Relaxed point defects in NiPt2Zr3 (Cmcm)

Each is one defect in a periodic cell, named by the atoms that it adds and removes. Nearby atoms may have rearranged, and its site needn't be the most stable one. Unless it was free, the lattice is the bulk crystal's, which may come from another functional.

One Ni vacancy (Ni7Pt16Zr24), relaxed in r2SCAN:
47
Lattice="-10.1187 0 0 5.0593 5.1319 8.4687 0 20.5275 16.9374" pbc="T T T"
Pt -6.732 0.952 1.059
Pt -3.386 0.952 1.059
Zr 0 3.602 5.292
Zr -6.694 3.732 5.265
Zr -3.425 3.732 5.265
Ni -5.059 5.951 5.282
Pt -8.423 6.086 5.292
Pt -1.695 6.086 5.292
Zr -6.707 6.507 7.386
Zr -3.412 6.507 7.386
Zr 0 6.625 7.395
Zr -1.629 8.849 9.527
Zr 1.629 8.849 9.527
Zr -5.059 8.876 9.527
Ni 0 11.083 9.527
Pt -6.708 11.252 9.527
Pt -3.41 11.252 9.527
Pt -3.391 9.292 11.639
Pt 3.391 9.292 11.639
Ni 0 9.432 11.637
Zr -1.625 11.654 11.628
Zr 1.625 11.654 11.628
Zr -5.059 11.809 11.661
Zr 0 13.865 13.763
Zr -6.694 13.996 13.79
Zr -3.425 13.996 13.79
Ni -5.059 16.214 13.772
Pt -8.423 16.349 13.763
Pt -1.695 16.349 13.763
Pt -1.669 14.424 15.884
Pt 1.669 14.424 15.884
Ni -5.059 14.564 15.886
Zr -6.685 16.786 15.896
Zr -3.434 16.786 15.896
Zr 0 16.941 15.862
Zr -5.059 19.006 17.996
Zr -1.613 19.171 17.996
Zr 1.613 19.171 17.996
Pt -3.376 19.557 20.116
Pt 3.376 19.557 20.116
Ni 0 19.719 20.148
Zr -1.648 21.903 20.137
Zr 1.648 21.903 20.137
Zr -5.059 22.021 20.129
Pt -1.683 24.689 24.344
Pt 1.683 24.689 24.344
Ni -5.059 24.851 24.313
